Relaxed surfaces of HfZr3N4 (P3m1)

Miller indices refer to the conventional cell with roughly a = 3.2 Å, c = 10.9 Å. A slab's termination, or an adsorbate's site, needn't be the most stable one. Unless it was free, the lattice is the bulk crystal's, which may come from another functional.

A (10-10) slab (4 Hf, 16 N and 12 Zr atoms), relaxed in r2SCAN with the first 16 atoms held:
32
Lattice="3.2038 0 0 0 10.9467 0 0 0 27.0232" pbc="T T F"
N 1.602 2.673 11.199
Zr 1.602 6.753 11.199
Zr 1.602 9.666 11.199
N 0 0.066 12.124
N 0 5.471 12.124
Hf 1.602 1.287 13.049
Zr 1.602 4.187 13.049
N 1.602 8.211 13.049
N 0 2.673 13.974
Zr 0 6.753 13.974
Zr 0 9.666 13.974
N 1.602 0.066 14.899
N 1.602 5.471 14.899
Hf 0 1.287 15.824
Zr 0 4.187 15.824
N 0 8.211 15.824
N 1.602 8.242 7.855
Zr 0 6.842 8.495
Zr 0 9.621 8.527
N 1.602 0.13 9.293
N 1.602 5.42 9.262
Hf 0 1.22 10.282
Zr 0 4.267 10.252
N 0 8.203 10.264
Zr 1.602 9.741 16.733
N 1.602 2.669 16.755
Zr 1.602 6.678 16.762
N 0 0.006 17.734
N 0 5.534 17.767
Hf 1.602 1.365 18.506
Zr 1.602 4.129 18.501
N 0 2.692 19.169

A (01-11) slab (4 Hf, 16 N and 12 Zr atoms), relaxed in r2SCAN with the first 13 atoms held:
32
Lattice="3.2038 0 0 -1.6019 11.2928 0 0 0 26.7467" pbc="T T F"
N 1.602 0.745 11.294
Zr 1.602 7.682 11.444
Hf 0 2.156 11.891
N 1.602 3.727 12.447
N 0 6.667 12.656
N 1.602 9.55 12.879
Zr 0 11.187 13.418
Zr 1.602 5.65 13.868
N 0 1.427 13.984
Zr 0 8.364 14.134
Hf 1.602 2.838 14.58
N 0 4.409 15.136
N 1.602 7.348 15.345
N 1.602 8.398 7.83
Zr 0 9.876 8.161
N 0 0.168 8.581
Zr 0 7.166 8.804
Hf 1.602 1.569 9.321
N 0 2.904 9.878
N 1.602 5.957 9.855
N 0 8.892 10.192
Zr 1.602 10.508 10.774
Zr 0 4.936 10.981
N 0 10.217 15.602
Zr 0 0.635 16.07
Zr 0 6.297 16.521
N 1.602 2.089 16.755
Zr 1.602 8.929 16.899
Hf 0 3.529 17.149
N 1.602 5.034 17.732
N 0 8.009 18.129
Zr 1.602 6.693 18.991

A (10-11) slab (4 Hf, 16 N and 12 Zr atoms), relaxed in r2SCAN with the first 13 atoms held:
32
Lattice="3.2038 0 0 1.6019 11.2928 0 0 0 26.7296" pbc="T T F"
N 3.204 9.312 11.417
N 1.602 6.369 11.625
Zr 3.204 4.728 12.163
Hf 1.602 10.268 12.613
N 1.602 3.258 12.745
Zr 3.204 7.552 12.879
Zr 3.204 1.787 13.326
N 1.602 0.091 13.85
N 1.602 8.63 14.106
N 3.204 5.687 14.315
Zr 1.602 4.046 14.853
Hf 3.204 9.586 15.303
N 3.204 2.577 15.435
Zr 3.204 8.648 7.784
N 1.602 10.001 8.69
N 3.204 6.997 9.012
Zr 1.602 5.419 9.577
Hf 3.204 10.848 9.888
N 3.204 3.924 9.953
Zr 1.602 8.201 10.235
Zr 1.602 2.539 10.645
N 3.204 0.773 11.157
Zr 1.602 6.809 15.757
Zr 1.602 1.106 15.996
N 1.602 10.71 16.539
N 1.602 4.846 16.875
N 3.204 7.925 16.875
Zr 3.204 3.452 17.443
Hf 1.602 9.07 17.941
N 1.602 2.023 18.202
Zr 3.204 0.475 18.578
N 3.204 10.218 18.901

A (01-12) slab (5 Hf, 20 N and 15 Zr atoms), relaxed in r2SCAN with the first 14 atoms held:
40
Lattice="3.2038 0 0 0 12.2729 0 0 0 27.7089" pbc="T T F"
Hf 0 2.82 11.621
N 1.602 4.475 11.82
Zr 0 9.369 12.45
Zr 1.602 6.662 12.785
N 0 11.505 13.44
Zr 1.602 0.948 13.607
N 0 2.568 13.823
N 1.602 8.643 13.854
Hf 1.602 4.075 14.096
N 0 5.729 14.294
Zr 1.602 10.623 14.924
Zr 0 7.917 15.259
N 1.602 0.487 15.915
Zr 0 2.203 16.082
Zr 0 7.284 7.696
N 0 9.133 8.599
N 0 0.111 8.838
N 1.602 6.187 8.79
Zr 1.602 10.788 8.794
Hf 1.602 1.681 9.235
N 0 3.122 9.476
Zr 0 5.331 10.077
Zr 1.602 8.176 10.069
N 1.602 10.313 10.946
Zr 0 11.994 11.182
N 1.602 1.341 11.325
N 0 7.299 11.396
N 1.602 3.767 16.328
N 0 9.988 16.308
Hf 0 5.286 16.529
N 1.602 6.91 16.796
Zr 1.602 9.105 17.628
Zr 0 11.964 17.622
N 0 1.869 18.256
Zr 1.602 3.327 18.463
N 0 5.007 18.823
Hf 1.602 6.526 18.91
N 1.602 11.087 18.907
N 0 8.101 19.121
Zr 0 9.984 19.991
